Relaxed surfaces of Ba2In2O5 (I4122)

Miller indices refer to the conventional cell with roughly a = 6.0 Å, c = 16.6 Å. A slab's termination, or an adsorbate's site, needn't be the most stable one. Unless it was free, the lattice is the bulk crystal's, which may come from another functional.

A (001) slab (8 Ba, 8 In and 20 O atoms), relaxed in r2SCAN with the first 14 atoms held:
36
Lattice="6.0736 0 0 0 6.0736 0 0 0 32.0747" pbc="T T F"
O 0 3.037 13.671
In 1.593 1.593 14.003
O 3.037 3.037 14.003
In 4.481 4.481 14.003
O 3.037 0 14.335
O 1.026 1.518 16.037
Ba 4.466 1.518 16.037
Ba 1.607 4.555 16.037
O 5.047 4.555 16.037
O 3.037 3.037 17.739
O 3.037 0 18.072
In 1.593 1.444 18.072
In 4.481 4.63 18.072
O 0 0 18.404
Ba 1.589 4.423 8.25
O 0.094 6.019 9.342
O 2.996 5.993 9.528
O 0.106 3.122 9.859
In 1.524 1.435 9.988
O 2.994 3.103 9.973
In 4.615 4.662 9.99
Ba 4.605 1.635 11.794
O 1.328 1.041 12.005
Ba 1.537 4.484 11.988
O 4.758 5.07 12.013
Ba 4.537 1.447 20.086
O 1.316 2.033 20.062
O 4.746 4.078 20.069
Ba 1.469 4.672 20.281
O 3.079 0.067 22.102
In 1.459 1.625 22.085
In 4.549 4.471 22.087
O 5.968 0.086 22.216
O 3.078 2.956 22.547
O 5.979 2.982 22.732
Ba 4.485 1.386 23.824

A (001) slab (8 Ba, 8 In and 20 O atoms), relaxed in r2SCAN with the first 13 atoms held:
36
Lattice="6.0736 0 0 0 6.0736 0 0 0 30.3727" pbc="T T F"
O 0 3.037 13.671
In 1.593 1.593 14.003
O 3.037 3.037 14.003
In 4.481 4.481 14.003
O 3.037 0 14.335
O 1.026 1.518 16.037
Ba 4.466 1.518 16.037
Ba 1.607 4.555 16.037
O 5.047 4.555 16.037
O 3.037 3.037 17.739
O 3.037 0 18.072
In 1.593 1.444 18.072
In 4.481 4.63 18.072
O 2.01 1.179 7.947
O 4.064 4.895 7.947
Ba 4.504 1.427 8.001
Ba 1.57 4.647 8.001
O 0 0 9.69
O 0 3.037 9.794
In 1.441 1.57 9.912
In 4.633 4.503 9.912
O 3.037 3.037 10.154
O 1.539 1.053 11.969
Ba 4.548 1.603 11.962
Ba 1.525 4.471 11.962
O 4.535 5.02 11.969
O 0 0 18.427
O 1.687 1.981 20.123
O 4.386 4.092 20.123
Ba 4.485 1.448 20.165
Ba 1.589 4.625 20.165
O 0 0 21.784
O 3.037 0 22.053
In 1.351 1.429 22.101
In 4.722 4.645 22.101
O 0 3.037 22.326

A (116) slab (20 Ba, 20 In and 50 O atoms), relaxed in r2SCAN with the first 32 atoms held:
90
Lattice="8.5894 0 0 0 15.2387 0 0 0 28.0418" pbc="T T F"
O 4.643 0.279 12.115
Ba 6.505 7.551 12.334
Ba 2.084 7.657 12.267
O 8.241 14.929 12.487
O 0 2.709 12.593
O 2.147 10.329 12.593
In 4.295 10.595 12.818
In 0 10.417 12.931
O 4.295 3.064 13.155
O 6.442 10.684 13.155
O 3.947 6.083 13.262
Ba 2.21 13.461 13.414
Ba 6.379 13.355 13.481
O 0.348 5.494 13.633
In 0.105 1.071 14.021
O 2.147 1.071 14.021
In 4.189 1.071 14.021
O 0 8.691 14.021
O 0.348 11.887 14.408
Ba 2.21 3.92 14.628
Ba 6.379 4.026 14.561
O 3.947 11.298 14.78
O 6.442 6.698 14.887
O 4.295 14.317 14.887
In 0 6.964 15.111
In 4.295 6.786 15.224
O 2.147 7.052 15.449
O 0 14.672 15.449
O 8.241 2.452 15.555
Ba 6.505 9.83 15.707
Ba 2.084 9.724 15.774
O 4.643 1.863 15.927
O 8.361 6.887 7.853
In 0.089 2.141 8.291
O 1.852 2.969 8.443
O 6.87 2.865 8.578
Ba 6.588 5.328 8.813
Ba 2.029 5.449 8.803
O 4.582 10.083 8.826
In 0.076 8.05 9.427
In 4.168 8.324 9.625
O 0.118 0.703 9.729
O 2.096 8.37 9.657
O 4.411 6.284 9.882
Ba 2.249 11.135 10.103
Ba 6.417 11.202 10.127
O 6.359 13.946 10.128
O 2.337 14.132 10.52
O 8.563 6.225 10.57
In 4.383 14.081 10.634
In 8.569 14.103 10.592
O 8.061 9.283 10.928
Ba 6.581 1.728 11.036
Ba 2.179 1.711 11.122
O 2.265 4.395 11.222
O 0.097 12.153 11.167
O 6.368 4.526 11.508
O 4.337 12.242 11.59
In 4.281 4.737 11.746
O 4.476 8.87 11.667
In 0.066 4.622 11.828
In 0.066 12.759 16.214
In 4.281 12.645 16.296
O 4.476 8.512 16.375
O 4.337 5.139 16.452
O 6.368 12.855 16.534
O 2.265 12.986 16.819
Ba 2.179 0.432 16.92
O 0.097 5.228 16.875
Ba 6.581 0.414 17.006
O 8.061 8.098 17.114
In 4.383 3.3 17.408
In 8.569 3.278 17.449
O 2.337 3.249 17.521
O 8.563 11.156 17.472
O 6.359 3.436 17.913
Ba 2.249 6.246 17.939
Ba 6.417 6.179 17.915
O 4.411 11.097 18.16
O 0.118 1.44 18.312
O 2.096 9.011 18.384
In 4.168 9.057 18.417
In 0.076 9.331 18.615
O 4.582 7.298 19.216
Ba 2.029 11.933 19.239
Ba 6.588 12.053 19.228
O 6.87 14.517 19.464
O 1.852 14.412 19.599
In 0.089 0.002 19.751
O 8.361 10.494 20.189

A (211) slab (16 Ba, 16 In and 40 O atoms), relaxed in r2SCAN with the first 30 atoms held:
72
Lattice="9.2012 0 0 3.1874 12.177 0 0 0 26.0704" pbc="T T F"
O 5.56 3.012 11.098
In 7.197 4.349 11.117
O 2.596 4.311 11.216
O 9.084 10.545 11.271
Ba 5.959 11.318 11.629
O 5.9 5.943 11.831
O 0 0 11.886
In 1.643 6.001 11.853
O 8.833 5.365 11.985
O 3.23 7.388 12.004
Ba 6.429 0.814 12.26
O 3.304 1.632 12.501
O 7.154 8.589 12.456
In 5.192 7.828 12.654
Ba 0.826 2.636 12.812
In 8.741 9.73 13.258
O 4.484 9.788 13.28
Ba 4.366 4.517 13.521
O 10.752 10.12 13.777
In 3.187 11.457 13.797
O 1.888 5.476 13.95
O 7.788 11.42 13.895
Ba 7.964 6.25 14.309
In 3.647 0.932 14.532
O 7.905 0.875 14.51
O 5.192 7.108 14.565
O 1.637 0.296 14.664
O 5.235 2.319 14.683
Ba 2.42 7.923 14.939
O 9.158 3.52 15.136
O 3.917 8.177 7.756
In 11.207 8.239 8.3
Ba 6.182 2.808 8.419
O 9.456 9.14 8.359
O 3.823 3.483 8.714
In 5.041 9.717 8.727
O 6.85 10.682 9.005
Ba 10.236 4.009 9.066
O 3.426 10.914 9.133
O 7.118 5.111 9.159
In 8.889 10.933 9.215
O 6.896 0.432 9.282
O 10.737 6.698 9.64
Ba 4.405 5.996 9.676
In 9.049 0.674 9.891
O 1.748 1.579 9.904
Ba 7.786 7.594 10.145
O 5.223 8.564 10.422
O 8.42 2.663 10.534
In 3.531 2.553 10.574
Ba 11.705 9.632 11.23
O 8.42 8.903 15.319
In 7.197 2.714 15.378
Ba 5.819 9.961 15.553
In 1.656 4.685 15.941
O 6.586 4.72 15.936
O 3.719 5.001 16.242
Ba 9.538 11.613 16.189
In 5.277 6.359 16.525
O 9.78 6.397 16.528
O 3.767 0.513 16.6
O 3.055 10.837 16.602
Ba 0.663 1.177 16.825
O 4.08 8.06 17.135
In 8.66 7.996 17.177
O 7.188 2.084 17.373
Ba 4.418 2.8 17.397
O 1.551 3.441 17.602
O 6.963 6.985 17.68
In 2.702 9.306 17.848
Ba 8.285 4.491 17.93
O 9.914 9.334 18.136

A (114) slab (16 Ba, 16 In and 40 O atoms), relaxed in r2SCAN with the first 29 atoms held:
72
Lattice="8.5894 0 0 4.2947 11.8319 0 0 0 27.3753" pbc="T T F"
O 6.442 6.927 12.089
O 2.147 1.239 12.331
In 4.189 1.239 12.331
In 8.695 1.239 12.331
Ba 6.379 4.243 12.287
In 8.589 7.232 12.258
Ba 6.505 10.159 12.287
Ba 2.21 4.152 12.374
In 4.295 7.079 12.403
Ba 10.674 10.068 12.374
O 10.737 7.384 12.572
O 8.241 2.891 13.568
O 4.643 8.807 13.568
O 8.589 11.284 13.566
O 4.295 5.596 13.807
O 4.643 2.386 14.047
O 8.241 8.302 14.047
O 4.295 11.741 14.049
O 2.147 3.809 15.043
Ba 2.084 1.125 15.241
In 4.295 4.114 15.212
Ba 10.8 7.041 15.241
Ba 6.505 1.034 15.327
Ba 6.379 6.95 15.327
In 4.189 9.954 15.284
In 8.695 9.954 15.284
O 10.737 9.954 15.284
In 8.589 3.961 15.357
O 6.442 4.266 15.525
O 8.593 0.186 8.184
O 3.994 2.648 8.216
O 8.816 6.119 8.551
O 10.592 10.046 8.9
Ba 2.097 1.237 9.136
Ba 6.528 1.367 9.122
Ba 10.731 7.428 9.449
In 4.164 10.426 9.394
O 6.639 10.384 9.418
In 4.398 4.113 9.497
O 6.419 4.483 9.527
Ba 6.453 7.306 9.496
In 8.671 10.303 9.499
In 8.477 4.488 9.62
O 8.761 2.608 10.39
O 4.359 8.682 10.433
O 3.843 5.797 10.559
O 4.816 0.071 10.739
O 8.612 8.681 10.808
O 12.268 11.647 11.104
O 4.376 2.982 11.241
O 8.759 5.327 11.555
O 8.805 5.814 16.242
O 4.585 8.404 16.575
O 8.024 11.305 16.717
O 8.548 2.554 16.955
O 4.349 2.699 17.1
O 3.782 5.519 17.098
O 4.506 11.159 17.051
O 8.752 8.641 17.43
In 4.208 0.954 18.099
Ba 2.087 3.876 18.107
Ba 6.464 4.026 18.105
In 8.491 6.734 18.126
In 8.622 0.966 18.247
O 6.416 6.745 18.2
In 4.39 7.091 18.219
Ba 10.88 9.915 18.215
Ba 6.319 9.746 18.345
O 6.4 0.766 18.441
O 2.129 1.024 18.758
O 8.842 5.12 19.223
O 4.033 8.633 19.432

A (100) slab (16 Ba, 16 In and 40 O atoms), relaxed in r2SCAN with the first 30 atoms held:
72
Lattice="6.0736 0 0 0 16.2747 0 0 0 27.9473" pbc="T T F"
O 4.555 2.034 11.963
In 4.481 8.137 12.381
Ba 1.518 10.172 12.366
In 4.63 12.206 12.381
In 4.63 0 12.53
Ba 1.518 2.034 12.544
In 4.481 4.069 12.53
Ba 1.607 6.103 12.455
O 5.047 6.103 12.455
Ba 1.429 14.24 12.455
O 4.063 14.24 12.455
O 4.555 10.172 12.947
O 0 0 13.974
O 3.037 0.332 13.974
O 0 3.736 13.974
O 3.037 4.069 13.974
O 3.037 7.805 13.974
O 0 12.538 13.974
O 1.518 10.172 15
In 1.444 0 15.418
Ba 4.555 2.034 15.403
In 1.593 4.069 15.418
O 1.026 6.103 15.492
Ba 4.466 6.103 15.492
O 2.011 14.24 15.492
Ba 4.644 14.24 15.492
In 1.593 8.137 15.567
Ba 4.555 10.172 15.581
In 1.444 12.206 15.567
O 1.518 2.034 15.984
O 3.685 3.972 8.25
O 3.306 8.106 8.326
O 1.137 10.297 8.925
O 1.665 14.207 8.874
In 1.925 4.081 9.209
O 1.141 2.055 9.319
Ba 4.506 6.152 9.34
O 1.032 5.943 9.437
In 1.597 8.132 9.436
Ba 4.492 10.003 9.364
Ba 4.546 1.99 9.45
In 1.472 12.211 9.482
In 1.467 16.243 9.566
Ba 4.415 14.201 9.724
O 3.2 16.247 10.584
O 6.004 8.437 10.829
O 3.06 11.998 10.856
O 6.034 12.408 10.862
O 6.043 15.875 10.888
O 2.876 4.22 11.098
O 2.847 8.261 11.128
O 5.884 12.082 16.819
O 5.912 16.123 16.849
O 3.006 4.468 17.059
O 2.997 7.935 17.086
O 0.023 8.345 17.092
O 2.967 11.907 17.118
O 0.163 4.096 17.363
Ba 1.378 6.143 18.224
In 4.504 4.1 18.381
Ba 1.509 2.079 18.497
In 4.509 8.133 18.465
In 4.634 12.212 18.511
O 4.069 14.401 18.511
O 4.178 2.014 18.629
Ba 1.455 10.34 18.583
Ba 1.469 14.191 18.607
In 4.962 16.262 18.739
O 4.174 10.046 19.022
O 4.701 6.136 19.073
O 0.269 12.237 19.621
O 0.648 0.096 19.697

A (105) slab (16 Ba, 16 In and 40 O atoms), relaxed in r2SCAN with the first 30 atoms held:
72
Lattice="6.0736 0 0 -3.0368 17.2271 0 0 0 26.8819" pbc="T T F"
O -1.518 16.416 11.325
In 4.481 3.194 11.486
O 3.037 11.874 11.451
O 0 12.031 11.744
O 1.026 6.898 11.81
Ba 4.466 6.898 11.81
O 0 1.765 11.875
In -1.593 10.601 12.133
O 3.037 1.922 12.168
O 1.518 14.607 12.294
O 3.037 9.04 12.593
Ba -1.518 14.095 12.569
In 1.593 0.649 12.85
Ba 1.607 4.221 13.244
O 5.047 4.221 13.244
In 1.593 7.793 13.638
Ba 1.518 11.575 13.919
O 0 16.629 13.896
O -1.518 11.063 14.194
O 3.037 6.52 14.32
In 1.444 15.068 14.355
O 0 6.677 14.613
O 1.026 1.544 14.678
Ba 4.466 1.544 14.678
O 3.037 13.639 14.744
In 4.481 5.248 15.002
O 0 13.796 15.037
O 1.518 9.253 15.163
Ba -1.518 8.741 15.438
O 3.037 3.687 15.461
In 4.199 0.642 7.927
O 3.525 2.479 7.927
O 3.633 9.919 8.133
Ba 4.303 4.934 8.324
O -0.02 0.306 8.62
O -0.043 6.884 8.705
In -1.456 8.368 8.823
O 0.049 16.439 8.79
Ba -1.482 12.083 8.864
O 1.024 12.117 9.021
In -1.877 15.966 9.321
O 3.086 6.99 9.378
Ba 1.453 2.293 9.75
O 3.3 14.233 9.716
In 1.358 5.965 10.024
Ba 1.691 9.733 10.095
O -0.128 4.281 10.15
O 2.889 4.408 10.608
O -0.859 9.258 10.67
In 1.588 13.136 10.673
Ba 1.369 16.804 11.211
In -1.486 12.485 15.712
O 2.171 16.315 15.882
O 0.089 4.044 16.337
In 1.447 2.419 16.443
Ba -1.342 15.966 16.378
Ba 1.5 6.16 16.639
O -0.471 10.867 16.812
O 3.113 1.372 17.168
O 4.092 5.874 17.335
In 1.301 9.802 17.316
O -1.919 13.388 17.536
Ba 1.493 13.574 17.468
In 1.595 17.211 17.725
O 0.006 1.431 17.77
O 3.257 8.933 17.856
Ba 4.445 3.389 18.012
O 0.37 8.044 18.178
In 4.539 7.518 18.387
O 0.569 15.69 18.431
O 1.867 11.322 18.569
Ba -1.754 11.325 18.935

A (114) slab (32 Ba, 32 In and 80 O atoms), relaxed in r2SCAN with the first 58 atoms held:
144
Lattice="12.5873 0 0 -5.8613 16.148 0 0 0 27.6147" pbc="T T F"
O 5.778 4.382 12.089
O 2.848 12.456 12.089
In 1.201 0.324 12.331
In 6.798 2.467 12.258
Ba 3.234 3.525 12.287
In -0.336 4.559 12.331
Ba 8.838 5.426 12.287
O -1.033 6.478 12.331
In -1.73 8.398 12.331
In 3.867 10.541 12.258
Ba 0.304 11.599 12.287
In -3.267 12.633 12.331
Ba 5.907 13.5 12.287
O -3.964 14.552 12.331
Ba 10.175 1.476 12.374
In 5.189 6.452 12.403
Ba 1.726 7.413 12.374
Ba 7.244 9.55 12.374
In 2.258 14.526 12.403
Ba -1.205 15.487 12.374
O 7.673 0.501 12.572
O 4.743 8.575 12.572
O 2.599 1.314 13.568
O 10.607 3.85 13.566
O 6.932 6.715 13.568
O -0.332 9.388 13.568
O 7.676 11.924 13.566
O 4.001 14.789 13.568
O 3.795 5.946 13.807
O 0.865 14.02 13.807
O 7.685 3.16 14.047
O 0.896 4.524 14.047
O 9.571 8.043 14.049
O 4.754 11.234 14.047
O -2.035 12.598 14.047
O 6.64 16.117 14.049
O 1.382 7.355 15.043
O -1.548 15.429 15.043
Ba 7.373 0.325 15.241
In 2.402 5.441 15.212
Ba -1.162 6.499 15.241
Ba 4.442 8.399 15.241
In -0.529 13.515 15.212
Ba -4.092 14.573 15.241
O 10.089 1.378 15.284
Ba 0.261 2.312 15.327
In 9.392 3.297 15.284
Ba 5.779 4.449 15.327
In 7.855 7.532 15.284
O 7.158 9.452 15.284
Ba -2.67 10.386 15.327
In 6.462 11.371 15.284
Ba 2.848 12.523 15.327
In 4.924 15.606 15.284
In 3.723 1.351 15.357
In 0.793 9.425 15.357
O 3.277 3.474 15.525
O 0.347 11.548 15.525
O 0.143 0.173 8.141
O 0.919 5.261 8.16
O -1.998 13.263 8.225
O 5.785 1.877 8.489
O 2.953 9.988 8.484
O 10.025 1.707 8.83
O 7.36 9.382 8.782
Ba -4.078 14.588 9.016
Ba 0.635 2.49 9.088
O 9.096 5.683 9.135
O 6.227 13.206 9.208
Ba -2.201 10.759 9.274
In 5.319 16.057 9.34
In 9.605 3.603 9.419
In 2.433 5.327 9.434
Ba -0.865 6.395 9.406
Ba 7.664 0.58 9.468
O 3.367 3.491 9.504
Ba 5.951 4.445 9.522
In 8.159 7.577 9.547
Ba 4.702 8.559 9.486
In 1.291 9.775 9.546
In 6.86 11.319 9.465
O 0.555 11.696 9.458
Ba 3.349 12.583 9.454
In -0.462 13.494 9.468
In 4.155 1.564 9.57
O -0.42 8.852 10.24
O 2.531 0.62 10.34
O 3.863 15.071 10.329
O -1.319 3.952 10.548
O 3.808 6.391 10.501
O 6.593 6.854 10.584
O 0.87 14.571 10.581
O 8.096 3.111 10.732
O 5.282 10.896 10.764
O -4.139 11.499 10.774
O 9.387 8.496 10.917
O 12.246 0.78 11.06
O -1.603 12.832 11.118
O 1.301 4.999 11.162
O 5.099 1.652 11.47
O 2.17 9.711 11.468
O 5.568 1.827 16.081
O 2.611 9.87 16.193
O 6.269 6.862 16.464
O 3.591 14.642 16.504
O 10.185 4.686 16.552
O 7.567 12.384 16.685
O 6.344 15.317 16.838
O 2.416 0.723 16.858
O -0.628 9.069 16.861
O 3.372 6.189 17.095
O 8.982 7.685 17.075
O -1.818 12.947 17.065
O 0.624 14.486 17.091
O 0.727 4.824 17.245
O 8.146 2.596 17.306
O 5.212 10.886 17.328
In 6.243 2.366 18.017
Ba 2.768 3.256 18.143
O 5.757 4.367 18.098
In 5.123 6.314 18.149
In 3.35 10.473 18.085
Ba 0.157 11.477 18.112
In -3.504 12.472 18.066
Ba -1.504 15.462 18.13
In 0.938 0.037 18.16
Ba 1.339 7.41 18.153
In -2.097 8.496 18.191
Ba 7.065 9.243 18.205
O 2.666 12.435 18.168
In 2.339 14.495 18.18
In -0.998 4.696 18.273
Ba 5.411 13.479 18.337
O 0.229 1.893 18.438
Ba 8.341 5.299 18.525
O -3.016 10.419 18.473
Ba 10.166 1.5 18.626
O -1.182 6.801 18.811
O -4.081 14.359 18.834
O 4.752 1.57 19.064
O 1.933 9.607 19.16
O 6.246 7.31 19.444
O 3.682 15.264 19.421
O 10.246 3.886 19.473
